Relaxed point defects in Bi3ScO6 (R-3)

Each is one defect in a periodic cell, named by the atoms that it adds and removes. Nearby atoms may have rearranged, and its site needn't be the most stable one. Unless it was free, the lattice is the bulk crystal's, which may come from another functional.

O in place of one Sc atom (Bi18O37Sc5, charge +3), loosely relaxed in r2SCAN:
60
Lattice="5.1101 -8.8509 0 -5.1101 -8.8509 0 0 0 -10.6445" pbc="T T T"
O -0.522 -10.002 -9.952
O -1.016 -13.395 -9.94
O 2.062 -11.948 -9.812
O -4.24 -7.382 -9.489
O 0.291 -1.769 -9.439
O 3.261 -8.961 -9.287
Bi 1.015 -8.256 -9.253
Bi -2.519 -5.62 -9.223
Bi 1.444 -4.03 -9.207
Sc -0.038 -11.771 -8.845
Bi -2.491 -9.234 -8.668
Bi -0.849 -15.243 -8.616
Bi 3.494 -10.957 -8.564
O -1.156 -7.31 -8.615
O -0.753 -4.274 -8.545
O 1.5 -6.088 -8.41
O -1.779 -11.307 -7.938
O 1.215 -10.504 -7.72
O 0.374 -13.625 -7.636
Sc -0.183 -5.931 -7.13
O 3.685 -10.818 -6.544
O -2.658 -9.14 -6.522
O -0.339 -15.84 -6.286
O -2.076 -5.849 -6.199
O 0.741 -4.545 -5.867
Bi -2.357 -11.177 -5.765
O 0.45 -7.394 -5.828
Bi 1.55 -10.061 -5.683
Bi 0.956 -14.092 -5.572
O 4.648 -8.212 -5.594
Bi 2.281 -6.101 -5.051
Bi -1.675 -7.738 -4.96
O 1.605 -12.169 -4.857
O -0.576 -10.372 -4.82
Bi -0.649 -3.338 -4.778
O -0.895 -13.416 -4.653
O 3.586 -8.13 -4.649
O -3.536 -6.614 -4.088
O 0.988 -2.052 -4.107
Sc -0.033 -11.918 -3.414
O 1.719 -6.23 -3.023
O -0.57 -4.167 -2.7
O -1.304 -7.295 -2.62
O 1.058 -10.502 -2.263
O -1.698 -11.576 -2.179
Bi 2.585 -8.465 -2.207
O 0.778 -13.33 -2.037
Bi 1.094 -2.32 -1.986
Bi -3.342 -6.771 -1.929
Sc 0.051 -5.898 -1.781
Bi -1.546 -13.885 -1.371
Bi 2.581 -12.103 -1.413
O 3.973 -10.077 -1.434
Bi -0.82 -9.499 -1.432
O -3.462 -9.119 -1.163
O 3.919 -7.298 -0.906
O 0.887 -7.848 -0.776
O -1.836 -5.574 -0.617
O 1.378 -4.707 -0.6
Sc 4.968 -8.887 -0.034

O in place of one Sc atom (Bi18O37Sc5, charge -1), loosely relaxed in r2SCAN:
60
Lattice="5.1101 -8.8509 0 -5.1101 -8.8509 0 0 0 -10.6445" pbc="T T T"
O -1.246 -12.951 -10.168
O 1.77 -12.358 -10.126
O -0.379 -10.008 -10.089
Bi -2.363 -5.446 -9.209
Bi 0.922 -8.313 -9.13
O -3.919 -7.395 -9.127
Bi 1.658 -4.001 -9.142
O 0.679 -1.714 -9.049
Sc 0.029 -11.769 -8.924
Bi -0.826 -15.532 -8.634
Bi 3.709 -10.65 -8.621
Bi -2.819 -9.164 -8.644
O 3.253 -8.533 -8.503
O -0.547 -4.398 -8.446
O -0.863 -7.352 -8.236
O 1.809 -6.047 -8.227
O 0.8 -13.345 -7.793
O -1.763 -11.583 -7.812
O 1.01 -10.181 -7.801
Sc 0.082 -5.868 -7.07
O -0.445 -15.84 -6.47
O -3.319 -9.202 -6.541
O 3.881 -10.299 -6.353
O -1.656 -5.68 -5.851
O 0.997 -4.33 -5.885
Bi 0.929 -14.042 -5.806
Bi -2.442 -11.394 -5.797
Bi 1.632 -9.862 -5.716
O 0.734 -7.363 -5.646
Sc -5.093 -8.828 -5.368
O -0.998 -13.072 -5.098
Bi -1.585 -7.781 -5.085
Bi 2.634 -6.344 -5.062
O 1.613 -11.95 -4.857
Bi -0.786 -3.495 -4.927
O -0.674 -10.191 -4.784
O 3.376 -8.276 -4.325
O -3.774 -7.589 -4.222
O 0.474 -1.696 -4.102
Sc -0.106 -11.825 -3.696
O -1.315 -7.103 -2.972
O -0.34 -4.128 -2.856
O 2.175 -6.103 -2.832
O -1.973 -11.848 -2.457
O 0.214 -13.512 -2.34
O 0.977 -10.701 -2.234
Bi -3.385 -7.098 -2.162
Bi 0.937 -2.232 -2.055
Bi 2.735 -8.27 -1.952
Sc 0.023 -5.853 -1.822
O -3.202 -9.103 -1.551
Bi 2.275 -12.388 -1.531
Bi -0.682 -9.495 -1.474
Bi -1.686 -13.713 -1.424
O 3.786 -10.746 -1.22
O 0.733 -7.792 -1.056
O 3.881 -6.815 -0.802
O 1.409 -4.705 -0.662
O -1.628 -5.645 -0.635
O 3.414 -9.722 -0.21

O in place of one Sc atom (Bi18O37Sc5, charge -3), loosely relaxed in r2SCAN:
60
Lattice="5.1101 -8.8509 0 -5.1101 -8.8509 0 0 0 -10.6445" pbc="T T T"
O 1.683 -12.369 -10.067
O -1.248 -13.029 -10.042
O -0.368 -10.034 -10.007
Bi -2.43 -5.389 -9.167
Bi 1.643 -4.015 -9.168
Bi 0.844 -8.253 -9.126
O -3.916 -7.364 -9.138
O 0.704 -1.677 -8.971
Sc 0.022 -11.782 -8.869
O 3.318 -8.516 -8.923
Bi -0.778 -15.521 -8.557
Bi 3.721 -10.594 -8.584
Bi -2.803 -9.157 -8.583
O -0.61 -4.325 -8.311
O -0.972 -7.255 -8.248
O 1.72 -6.056 -8.243
O -1.732 -11.454 -7.767
O 0.676 -13.444 -7.702
O 1.161 -10.373 -7.735
Sc 0.009 -5.866 -7.059
O -0.441 -15.943 -6.461
O -3.3 -9.186 -6.476
O 3.907 -10.169 -6.436
Bi 0.865 -14.039 -5.677
Bi -2.372 -11.341 -5.746
Bi 1.611 -9.915 -5.713
O 0.679 -7.42 -5.711
O -1.639 -5.647 -5.689
O 1.026 -4.521 -5.714
Sc -5.061 -8.832 -5.318
Bi 2.439 -6.316 -4.957
O -1.01 -13.081 -4.944
O 1.64 -11.982 -4.891
O -0.633 -10.2 -4.937
Bi -1.561 -7.733 -4.893
Bi -0.756 -3.552 -4.866
O 3.378 -8.335 -4.182
O 0.636 -1.739 -4.165
O -3.833 -7.572 -4.11
Sc -0.034 -11.738 -3.558
O 1.787 -6.323 -2.905
O -0.411 -4.192 -2.869
O -1.171 -7.259 -2.849
O -1.783 -11.564 -2.418
O 0.521 -13.309 -2.308
O 0.98 -10.403 -2.345
O 4.029 -10.193 -2.053
Bi 2.757 -8.33 -2.099
Bi 1.005 -2.202 -2.057
Bi -3.665 -7.093 -2.009
Sc 0.02 -5.876 -1.725
O -0.693 -15.952 -1.471
O -3.287 -9.118 -1.469
Bi -1.58 -13.667 -1.447
Bi 2.435 -12.315 -1.446
Bi -0.75 -9.365 -1.412
O 3.705 -10.58 -0.61
O 0.477 -7.626 -0.589
O -1.745 -5.42 -0.613
O 1.267 -4.664 -0.566

O in place of one Sc atom (Bi18O37Sc5, charge -5), loosely relaxed in r2SCAN:
60
Lattice="5.1101 -8.8509 0 -5.1101 -8.8509 0 0 0 -10.6445" pbc="T T T"
O -3.975 -10.803 -10.277
O -1.271 -13.051 -10.074
O 1.722 -12.17 -10.076
O -0.524 -10.011 -10.102
O -3.981 -7.386 -9.33
Bi 0.808 -8.173 -9.224
Bi -2.425 -5.441 -9.215
Bi 1.601 -3.919 -9.246
O 3.392 -8.617 -9.122
Sc -0.006 -11.741 -8.925
Bi -2.959 -9.346 -8.767
Bi -0.808 -15.54 -8.698
O -1.044 -7.192 -8.479
Bi 3.702 -10.625 -8.419
O 1.635 -6.188 -8.378
O -0.641 -4.34 -8.39
O -1.752 -11.258 -7.891
O 0.439 -13.446 -7.764
O 1.174 -10.456 -7.716
O 0.655 -1.716 -7.713
Sc -0.022 -5.909 -7.141
O -0.428 -15.998 -6.608
O 3.579 -9.994 -6.355
O -3.041 -8.982 -6.319
Bi -2.627 -11.133 -5.889
O 0.62 -7.479 -5.87
O -1.752 -5.751 -5.897
Bi 0.805 -14.095 -5.762
Bi 1.46 -9.901 -5.689
O 0.948 -4.611 -5.747
Sc 0.011 -17.657 -5.37
Bi 2.406 -6.28 -4.986
O 1.535 -12.027 -4.945
O -0.83 -10.303 -4.857
Bi -1.614 -7.737 -4.923
Bi -0.777 -3.529 -4.921
O -1.069 -13.315 -4.761
O 0.52 -1.757 -4.433
O -3.888 -7.453 -4.165
O 3.456 -8.317 -4.146
Sc -0.12 -11.836 -3.623
O 1.7 -6.237 -2.997
O -0.623 -4.211 -2.946
O -1.288 -7.157 -2.789
O 1.035 -10.506 -2.404
O 0.597 -13.327 -2.266
O -1.657 -11.539 -2.211
Bi 2.877 -8.438 -2.072
Bi -3.617 -6.997 -2.053
Sc -0.019 -5.86 -1.788
Bi 0.902 -2.127 -1.804
O -3.194 -9.076 -1.705
O 3.959 -10.249 -1.564
O -0.67 -15.966 -1.46
Bi -1.615 -13.655 -1.465
Bi 2.383 -12.196 -1.485
Bi -0.774 -9.436 -1.521
O 1.257 -4.586 -0.655
O 0.545 -7.574 -0.632
O -1.738 -5.412 -0.59

O in place of one Sc atom (Bi18O37Sc5, charge +2, atomic moments summing to 0.9 μB), loosely relaxed in r2SCAN:
60
Lattice="5.1101 -8.8509 0 -5.1101 -8.8509 0 0 0 -10.6445" pbc="T T T"
O -0.463 -10.066 -10.245
O -1.432 -13.082 -10.122
O 1.558 -12.486 -10.059
Bi 0.82 -8.471 -9.265
Bi 1.689 -4.117 -9.18
O 0.937 -2.048 -9.197
O -3.831 -7.291 -9.13
Bi -2.567 -5.44 -9.078
Sc -0.086 -11.898 -8.931
Bi -2.695 -9.052 -8.625
Bi -0.922 -15.707 -8.486
Bi -1.126 -2.009 -8.471
O 3.358 -8.786 -8.408
O -0.316 -4.383 -8.435
O -0.87 -7.477 -8.325
O 1.889 -5.994 -8.225
O 0.661 -10.309 -7.872
O -1.983 -11.977 -7.845
O 0.778 -13.441 -7.742
Sc 0.023 -5.961 -7.055
O -3.258 -9.01 -6.521
O -0.549 -15.904 -6.381
O -0.704 -1.717 -6.422
O -1.807 -5.774 -6.034
Bi 1.392 -9.814 -5.924
Bi -2.519 -11.552 -5.781
O 0.8 -7.47 -5.85
Bi 0.926 -13.988 -5.691
O 0.97 -4.502 -5.72
Sc -5.073 -8.848 -5.324
O -0.639 -10.164 -5.186
Bi -1.746 -7.884 -5.056
O 1.598 -11.92 -4.968
Bi 2.503 -6.393 -4.983
O -1.099 -12.972 -4.863
Bi -0.789 -3.465 -4.869
O 3.331 -8.374 -4.199
O -3.805 -7.697 -4.116
O 0.484 -1.761 -4.034
Sc -0.017 -11.565 -3.703
O 1.661 -6.436 -2.881
O -1.331 -7.466 -2.785
O -0.376 -4.077 -2.707
O 0.825 -9.941 -2.592
O -1.7 -11.09 -2.479
O 0.554 -13.087 -2.29
Bi 2.599 -8.275 -2.157
Bi -3.62 -7.123 -1.984
Bi 1.029 -2.357 -2.023
Sc -0.068 -5.883 -1.726
Bi -1.558 -13.659 -1.579
Bi -0.901 -9.292 -1.559
O -0.826 -15.677 -1.521
Bi 2.358 -12.388 -1.371
O 4.217 -10.188 -1.138
O -2.982 -9.046 -1.139
O -2.015 -5.483 -0.764
O 0.289 -7.703 -0.703
O 1.199 -4.681 -0.506
O 4.632 -9.161 -0.362

O in place of one Sc atom (Bi18O37Sc5, charge +4, atomic moments summing to 0.9 μB), loosely relaxed in r2SCAN:
60
Lattice="5.1101 -8.8509 0 -5.1101 -8.8509 0 0 0 -10.6445" pbc="T T T"
O -0.537 -10.017 -9.963
O -0.946 -13.433 -9.921
O 2.052 -11.938 -9.813
O 0.848 -16.213 -9.499
O 0.256 -1.786 -9.469
O 3.249 -8.943 -9.259
Bi 1.021 -8.249 -9.254
Bi -2.546 -5.631 -9.224
Bi 1.416 -4.02 -9.207
Sc -0.035 -11.764 -8.857
Bi -2.483 -9.238 -8.671
Bi -0.855 -15.243 -8.598
Bi 3.475 -10.959 -8.555
O -1.188 -7.307 -8.595
O -0.75 -4.277 -8.536
O 1.476 -6.096 -8.399
O -1.762 -11.301 -7.937
O 1.208 -10.516 -7.709
O 0.388 -13.635 -7.577
Sc -0.204 -5.925 -7.153
O 3.694 -10.814 -6.549
O -2.661 -9.152 -6.519
O -0.261 -15.921 -6.288
O -2.111 -5.837 -6.225
Bi -2.338 -11.164 -5.783
O 0.423 -7.362 -5.802
O 0.755 -4.563 -5.838
Bi 1.536 -10.077 -5.685
Bi 0.99 -14.05 -5.584
O 4.774 -8.279 -5.607
Bi 2.216 -6.071 -5.07
Bi -1.685 -7.745 -4.956
O 1.631 -12.148 -4.836
O -0.555 -10.376 -4.833
O 3.731 -8.319 -4.777
Bi -0.63 -3.299 -4.754
O -0.848 -13.412 -4.696
O -3.593 -6.612 -4.134
O 1.005 -2.024 -4.101
Sc -0.037 -11.922 -3.391
O 1.715 -6.186 -3.035
O -1.31 -7.257 -2.666
O -0.576 -4.138 -2.681
O 1.053 -10.49 -2.259
O -1.701 -11.539 -2.185
Bi 2.537 -8.462 -2.175
O 0.782 -13.338 -2.056
Bi 1.11 -2.306 -1.975
Bi -3.337 -6.754 -1.947
Sc 0.036 -5.878 -1.788
Bi 2.581 -12.08 -1.401
O 3.915 -10.053 -1.406
Bi -0.847 -9.494 -1.431
Bi -1.545 -13.913 -1.335
O -3.471 -9.12 -1.134
O 3.881 -7.282 -0.886
O 0.905 -7.848 -0.78
O -1.85 -5.607 -0.616
O 1.382 -4.723 -0.587
Sc 4.948 -8.877 -0.027

O in place of one Sc atom (Bi18O37Sc5, charge -2, atomic moments summing to 0.9 μB), loosely relaxed in r2SCAN:
60
Lattice="5.1101 -8.8509 0 -5.1101 -8.8509 0 0 0 -10.6445" pbc="T T T"
O -1.202 -13.063 -10.099
O 1.77 -12.311 -10.08
O -0.418 -10.038 -10.067
Bi 0.888 -8.268 -9.177
O -3.932 -7.404 -9.167
Bi -2.4 -5.416 -9.185
Bi 1.646 -4.036 -9.204
O 0.685 -1.716 -9.072
Sc 0.019 -11.796 -8.909
Bi 3.717 -10.651 -8.561
Bi -2.83 -9.176 -8.628
Bi -0.787 -15.553 -8.547
O 3.285 -8.54 -8.503
O -0.933 -7.28 -8.369
O -0.572 -4.362 -8.41
O 1.736 -6.083 -8.3
O -1.75 -11.557 -7.79
O 1.076 -10.326 -7.788
O 0.731 -13.417 -7.734
Sc 0.015 -5.893 -7.101
O -3.316 -9.215 -6.517
O -0.398 -15.872 -6.45
O 3.934 -10.302 -6.348
Bi -2.383 -11.369 -5.783
Bi 1.594 -9.885 -5.764
O 0.683 -7.409 -5.751
O -1.694 -5.712 -5.833
O 1.009 -4.487 -5.795
Bi 0.903 -14.048 -5.72
Sc -5.075 -8.837 -5.354
Bi 2.466 -6.317 -5.048
O -1.011 -13.081 -4.95
O 1.651 -11.941 -4.884
O -0.622 -10.223 -4.93
Bi -1.595 -7.741 -4.936
Bi -0.78 -3.508 -4.924
O 3.368 -8.314 -4.31
O -3.832 -7.591 -4.139
O 0.529 -1.737 -4.128
Sc -0.03 -11.754 -3.63
O 1.785 -6.349 -2.961
O -1.234 -7.162 -2.903
O -0.486 -4.111 -2.851
O -1.828 -11.577 -2.412
O 0.571 -13.366 -2.34
O 0.992 -10.538 -2.269
Bi 2.679 -8.289 -2.192
Bi 1.065 -2.253 -2.08
Bi -3.67 -7.139 -2.035
Sc -0.005 -5.861 -1.799
O -0.739 -15.999 -1.539
Bi -1.573 -13.695 -1.46
Bi 2.367 -12.386 -1.485
O -3.286 -9.16 -1.471
Bi -0.714 -9.403 -1.445
O 3.9 -10.574 -1.192
O 0.617 -7.654 -0.75
O 1.304 -4.594 -0.675
O -1.753 -5.461 -0.641
O 3.492 -9.686 -0.201

O in place of one Bi atom (Bi17O37Sc6, charge +1, atomic moments summing to 1.8 μB), loosely relaxed in r2SCAN:
60
Lattice="5.1101 -8.8509 0 -5.1101 -8.8509 0 0 0 -10.6445" pbc="T T T"
Sc 4.916 -8.861 -10.641
O 1.777 -12.249 -10.054
O -1.344 -12.924 -9.968
O -0.37 -9.971 -9.993
O 3.025 -9 -9.705
Bi -2.592 -5.362 -9.282
O 0.461 -1.521 -9.287
Bi 0.945 -8.264 -9.24
Bi 1.629 -4.135 -9.235
O 0.551 -16.371 -8.888
Sc 0.023 -11.726 -8.877
Bi 3.502 -10.822 -8.481
Bi -2.639 -9.333 -8.496
O 1.533 -6.186 -8.495
O -0.848 -4.512 -8.407
O -1.02 -7.564 -8.22
O -0.506 -16.184 -7.994
O -1.715 -11.256 -7.774
O 1.197 -10.127 -7.799
O 1.045 -13.113 -7.699
Sc -0.096 -6.028 -7.138
O -0.059 -16.036 -6.71
O 3.817 -10.082 -6.445
O -3.278 -9.322 -6.445
O 0.987 -4.651 -5.864
Bi 1.008 -13.882 -5.75
O 0.738 -7.486 -5.772
Bi -2.37 -11.379 -5.695
Bi 1.586 -9.785 -5.669
O -1.694 -5.705 -5.719
Sc 0.065 -0.129 -5.267
O -0.936 -13.051 -4.976
Bi 2.4 -6.253 -5.004
Bi -0.787 -3.622 -5.005
O -0.694 -10.214 -4.86
Bi -1.628 -7.826 -4.915
O 1.715 -12.015 -4.811
O 3.38 -8.4 -4.274
O 0.573 -1.823 -4.23
O -3.811 -7.699 -4.149
Sc -0.032 -11.747 -3.54
O 1.751 -6.273 -2.975
O -0.407 -4.099 -2.915
O -1.262 -7.262 -2.843
O -1.735 -11.663 -2.333
O 0.967 -10.342 -2.324
O 0.617 -13.263 -2.196
Bi 2.694 -8.416 -2.216
Bi -3.579 -6.973 -2.104
Bi 0.861 -2.359 -2.137
Sc -0.007 -5.887 -1.784
Bi 2.426 -12.209 -1.48
O 4.14 -10.139 -1.463
Bi -1.546 -13.65 -1.363
Bi -0.824 -9.395 -1.405
O -0.663 -16.15 -1.33
O -3.425 -8.83 -0.948
O 0.463 -7.657 -0.659
O -1.795 -5.334 -0.732
O 1.248 -4.55 -0.652

O in place of one Bi atom (Bi17O37Sc6, charge +3), loosely relaxed in r2SCAN:
60
Lattice="5.1101 -8.8509 0 -5.1101 -8.8509 0 0 0 -10.6445" pbc="T T T"
Sc 4.925 -8.858 -10.642
O -1.297 -12.896 -10.045
O 2.038 -12.032 -9.931
O -0.471 -9.896 -9.901
O 3.039 -9.114 -9.68
Bi -2.636 -5.41 -9.261
Bi 1.686 -4.009 -9.294
O 0.232 -1.715 -9.342
Bi 0.991 -8.202 -9.239
O 0.59 -16.374 -8.888
Sc 0.007 -11.714 -8.914
O 1.273 -5.977 -8.562
Bi 3.43 -10.883 -8.533
Bi -2.542 -9.207 -8.509
O -1.342 -7.353 -8.214
O -1.128 -4.186 -8.215
O -0.358 -16.104 -7.892
O 0.907 -13.262 -7.791
O 1.43 -10.435 -7.807
O -1.568 -11.165 -7.736
Sc -0.19 -5.952 -7.139
O 0.236 -16.021 -6.648
O 3.854 -10.235 -6.544
O -3.19 -9.375 -6.393
O 0.646 -7.481 -5.899
Bi 1.015 -13.897 -5.839
O 0.89 -4.682 -5.822
Bi -2.305 -11.362 -5.723
Bi 1.603 -9.86 -5.695
O -1.916 -5.692 -5.666
Sc -5.008 -9.005 -5.271
Bi 2.311 -6.285 -5.052
O -0.841 -13.182 -5.001
Bi -0.792 -3.576 -4.966
O 1.689 -12.05 -4.88
O -0.647 -10.249 -4.861
Bi -1.661 -7.85 -4.876
O 3.345 -8.512 -4.376
O 0.624 -1.856 -4.267
O -3.84 -7.669 -4.158
Sc 0.003 -11.769 -3.488
O 1.697 -6.329 -3.03
O -0.409 -4.072 -2.868
O -1.292 -7.308 -2.783
O -1.763 -11.768 -2.461
O 0.98 -10.348 -2.323
Bi 2.709 -8.473 -2.272
O 0.661 -13.242 -2.097
Bi 0.911 -2.407 -2.144
Bi -3.569 -6.94 -2.049
Sc 0.01 -5.9 -1.771
Bi 2.53 -12.177 -1.46
O 4.182 -10.133 -1.513
Bi -1.533 -13.704 -1.406
Bi -0.82 -9.355 -1.365
O -0.672 -16.187 -1.325
O -3.35 -8.716 -0.737
O 0.506 -7.669 -0.661
O -1.798 -5.336 -0.718
O 1.255 -4.505 -0.69

O in place of one Bi atom (Bi17O37Sc6, charge -1), loosely relaxed in r2SCAN:
60
Lattice="5.1101 -8.8509 0 -5.1101 -8.8509 0 0 0 -10.6445" pbc="T T T"
Sc 4.907 -8.826 -10.589
O -1.307 -12.959 -9.981
O 1.797 -12.199 -10.02
O -0.351 -10.009 -10.011
O 3.016 -8.997 -9.811
O 0.463 -1.522 -9.332
Bi 1.005 -8.248 -9.247
Bi -2.642 -5.446 -9.228
Bi 1.687 -4.062 -9.222
O 0.653 -16.449 -8.869
Sc 0.035 -11.723 -8.846
Bi 3.508 -10.833 -8.491
Bi -2.721 -9.23 -8.504
O 1.482 -6.05 -8.444
O -0.973 -4.419 -8.328
O -1.335 -7.309 -8.166
O -0.49 -16.508 -7.932
O -1.72 -11.336 -7.758
O 0.971 -13.216 -7.694
O 1.218 -10.281 -7.74
Sc -0.154 -5.957 -7.165
O -0.085 -16.068 -6.628
O -3.3 -9.366 -6.452
O 3.828 -10.203 -6.378
O 0.649 -7.445 -5.787
O 0.964 -4.591 -5.843
Bi 0.943 -13.981 -5.74
Bi -2.379 -11.393 -5.704
Bi 1.598 -9.87 -5.661
O -1.69 -5.66 -5.611
Sc -5.054 -8.937 -5.296
Bi 2.369 -6.273 -5.049
O -0.967 -13.103 -4.893
O -0.681 -10.24 -4.865
Bi -1.593 -7.784 -4.925
Bi -0.8 -3.606 -4.946
O 1.682 -11.998 -4.837
O 3.382 -8.363 -4.274
O 0.596 -1.781 -4.184
O -3.815 -7.693 -4.125
Sc -0.009 -11.767 -3.539
O 1.753 -6.273 -3.004
O -1.25 -7.232 -2.859
O -0.382 -4.084 -2.858
O -1.678 -11.625 -2.279
O 0.996 -10.337 -2.341
O 0.668 -13.258 -2.186
Bi 2.712 -8.405 -2.211
Bi -3.56 -6.976 -2.099
Bi 0.87 -2.291 -2.109
Sc 0.015 -5.886 -1.764
O 4.154 -10.112 -1.475
Bi -1.542 -13.655 -1.374
Bi 2.469 -12.232 -1.422
Bi -0.791 -9.415 -1.396
O -0.652 -16.118 -1.323
O -3.443 -8.871 -1.008
O 0.523 -7.655 -0.688
O -1.752 -5.345 -0.701
O 1.321 -4.611 -0.639

O in place of one Bi atom (Bi17O37Sc6, charge -3), loosely relaxed in r2SCAN:
60
Lattice="5.1101 -8.8509 0 -5.1101 -8.8509 0 0 0 -10.6445" pbc="T T T"
Sc 4.986 -8.766 -10.574
O 1.76 -12.182 -10.079
O -1.3 -12.973 -10.037
O -0.367 -10.024 -9.958
O 3.069 -8.827 -9.832
O -3.942 -7.589 -9.536
O 0.541 -1.469 -9.32
Bi 1.091 -8.244 -9.205
Bi -2.676 -5.549 -9.207
Bi 1.746 -4.028 -9.233
Sc 0.05 -11.774 -8.855
Bi -2.716 -9.114 -8.557
O 1.365 -6.035 -8.587
Bi 3.55 -10.886 -8.549
O -1.002 -4.298 -8.204
O -1.407 -7.181 -8.095
O 1.306 -10.416 -7.78
O 0.86 -13.348 -7.734
O -1.684 -11.5 -7.718
Sc -0.139 -5.87 -7.164
O 3.439 -7.05 -6.948
O 3.876 -10.221 -6.462
O -3.348 -9.29 -6.486
O -0.353 -15.932 -6.264
O 1.044 -4.537 -5.922
Bi 0.903 -14.036 -5.759
O 0.652 -7.378 -5.799
Bi -2.349 -11.369 -5.717
Bi 1.692 -9.857 -5.719
O -1.616 -5.656 -5.558
Sc 0.034 -0.07 -5.297
Bi 2.434 -6.283 -5.073
O -0.922 -13.062 -4.972
Bi -0.785 -3.622 -4.954
O -0.618 -10.221 -4.893
Bi -1.525 -7.779 -4.936
O 1.759 -11.923 -4.84
O 3.313 -8.481 -4.246
O -3.782 -7.644 -4.162
O 0.52 -1.736 -4.153
Sc 0.052 -11.757 -3.568
O -1.172 -7.317 -2.851
O -0.392 -4.208 -2.918
O 1.817 -6.384 -2.78
O 0.698 -13.331 -2.3
O -1.638 -11.663 -2.334
O 0.982 -10.374 -2.296
Bi 2.697 -8.42 -2.17
Bi -3.54 -7.04 -2.126
Bi 0.875 -2.264 -2.1
Sc 0.059 -5.919 -1.741
O -0.602 -16.17 -1.443
Bi -1.565 -13.69 -1.443
Bi 2.503 -12.291 -1.44
O 4.138 -10.254 -1.355
Bi -0.777 -9.456 -1.348
O -3.494 -9.086 -1.338
O -1.72 -5.377 -0.67
O 0.499 -7.698 -0.599
O 1.352 -4.607 -0.642

O in place of one Bi atom (Bi17O37Sc6, charge -5), loosely relaxed in r2SCAN:
60
Lattice="5.1101 -8.8509 0 -5.1101 -8.8509 0 0 0 -10.6445" pbc="T T T"
Sc 4.828 -8.81 -10.459
O -1.964 -7.673 -10.499
O 1.746 -12.107 -10.063
O -1.354 -12.933 -10.045
O -0.333 -10.023 -9.91
O 2.948 -8.994 -9.602
Bi -2.551 -5.681 -9.368
O 0.339 -1.626 -9.342
O -4.357 -7.682 -9.152
Bi 1.651 -4.061 -9.186
Bi 0.959 -8.312 -9.123
Sc -0.004 -11.813 -8.82
Bi -2.765 -8.962 -8.583
Bi 3.455 -10.962 -8.482
O 1.489 -6.063 -8.431
O -0.911 -4.51 -8.418
O -1.555 -7.215 -7.835
O 0.861 -13.329 -7.724
O -1.748 -11.616 -7.678
O 1.14 -10.346 -7.699
Sc -0.126 -5.898 -7.069
O 3.79 -10.072 -6.444
O -3.363 -9.165 -6.366
O -0.605 -15.791 -6.055
O 0.89 -4.39 -5.987
O 0.773 -7.451 -5.916
Bi 0.761 -14.044 -5.763
Bi -2.457 -11.371 -5.722
Bi 1.552 -9.865 -5.634
O -1.595 -5.651 -5.481
Sc -0.04 -17.628 -5.307
Bi 2.495 -6.375 -5.025
O -1.012 -13.024 -4.928
O -0.738 -10.189 -4.9
Bi -1.702 -7.786 -4.882
Bi -0.877 -3.564 -4.939
O 1.627 -11.928 -4.759
O 3.211 -8.38 -4.216
O 0.365 -1.671 -4.099
O -3.775 -7.654 -4.007
Sc -0.083 -11.662 -3.493
O -0.358 -4.22 -2.977
O 1.743 -6.404 -2.882
O -1.27 -7.297 -2.743
O -1.85 -11.691 -2.391
O 0.911 -10.217 -2.381
O 0.531 -13.233 -2.196
Bi 2.543 -8.447 -2.101
Bi 0.783 -2.27 -2.077
Bi -3.556 -7.059 -1.897
Sc 0.018 -5.865 -1.753
Bi -1.605 -13.674 -1.421
Bi 2.401 -12.142 -1.435
O 3.975 -10.288 -1.292
O -3.704 -9.125 -1.284
O -0.69 -16.149 -1.241
Bi -0.96 -9.195 -1.167
O -1.676 -5.126 -0.741
O 0.679 -7.723 -0.644
O 1.279 -4.667 -0.599

O in place of one Bi atom (Bi17O37Sc6, charge +2, atomic moments summing to 0.9 μB), loosely relaxed in r2SCAN:
60
Lattice="5.1101 -8.8509 0 -5.1101 -8.8509 0 0 0 -10.6445" pbc="T T T"
O 1.787 -12.242 -10.063
O -1.333 -12.926 -9.98
O -0.276 -9.968 -10.022
O 2.925 -8.958 -9.721
Bi 0.935 -8.309 -9.255
Bi -2.586 -5.315 -9.277
O 0.434 -1.496 -9.261
Bi 1.643 -4.24 -9.223
O 0.491 -16.357 -8.885
Sc 0.008 -11.733 -8.904
Bi 3.515 -10.816 -8.475
Bi -2.688 -9.356 -8.494
O 1.539 -6.356 -8.545
O -0.798 -4.532 -8.416
O -0.867 -7.672 -8.264
O -0.557 -16.176 -7.99
O -1.726 -11.242 -7.796
O 1.202 -9.962 -7.835
O 1.102 -12.991 -7.67
Sc -0.087 -6.069 -7.105
O -0.113 -16.033 -6.713
O 3.823 -10.124 -6.446
O -3.289 -9.311 -6.448
O 1.005 -4.683 -5.901
Bi 1.022 -13.855 -5.758
O -1.689 -5.76 -5.772
Bi -2.356 -11.389 -5.706
O 0.772 -7.495 -5.734
Bi 1.598 -9.712 -5.646
Sc 0.057 -0.143 -5.27
O -0.929 -13.037 -4.98
Bi 2.416 -6.229 -4.968
Bi -0.783 -3.617 -5.003
O -0.686 -10.213 -4.882
Bi -1.655 -7.848 -4.889
O 1.758 -12.047 -4.755
O 3.334 -8.436 -4.297
O 0.547 -1.845 -4.232
O -3.826 -7.727 -4.128
Sc -0.018 -11.734 -3.552
O 1.743 -6.272 -2.95
O -0.417 -4.103 -2.911
O -1.25 -7.282 -2.815
O 0.955 -10.283 -2.369
O -1.715 -11.616 -2.315
O 0.61 -13.25 -2.19
Bi 2.669 -8.418 -2.213
Bi -3.599 -6.967 -2.095
Bi 0.847 -2.354 -2.122
Sc -0.013 -5.874 -1.773
Bi 2.439 -12.218 -1.498
Bi -1.52 -13.636 -1.382
O 4.126 -10.146 -1.426
Bi -0.835 -9.398 -1.425
O -0.669 -16.135 -1.343
O -3.468 -8.824 -0.933
O -1.802 -5.317 -0.72
O 0.492 -7.653 -0.6
O 1.237 -4.535 -0.639
Sc 4.896 -8.832 -0.011
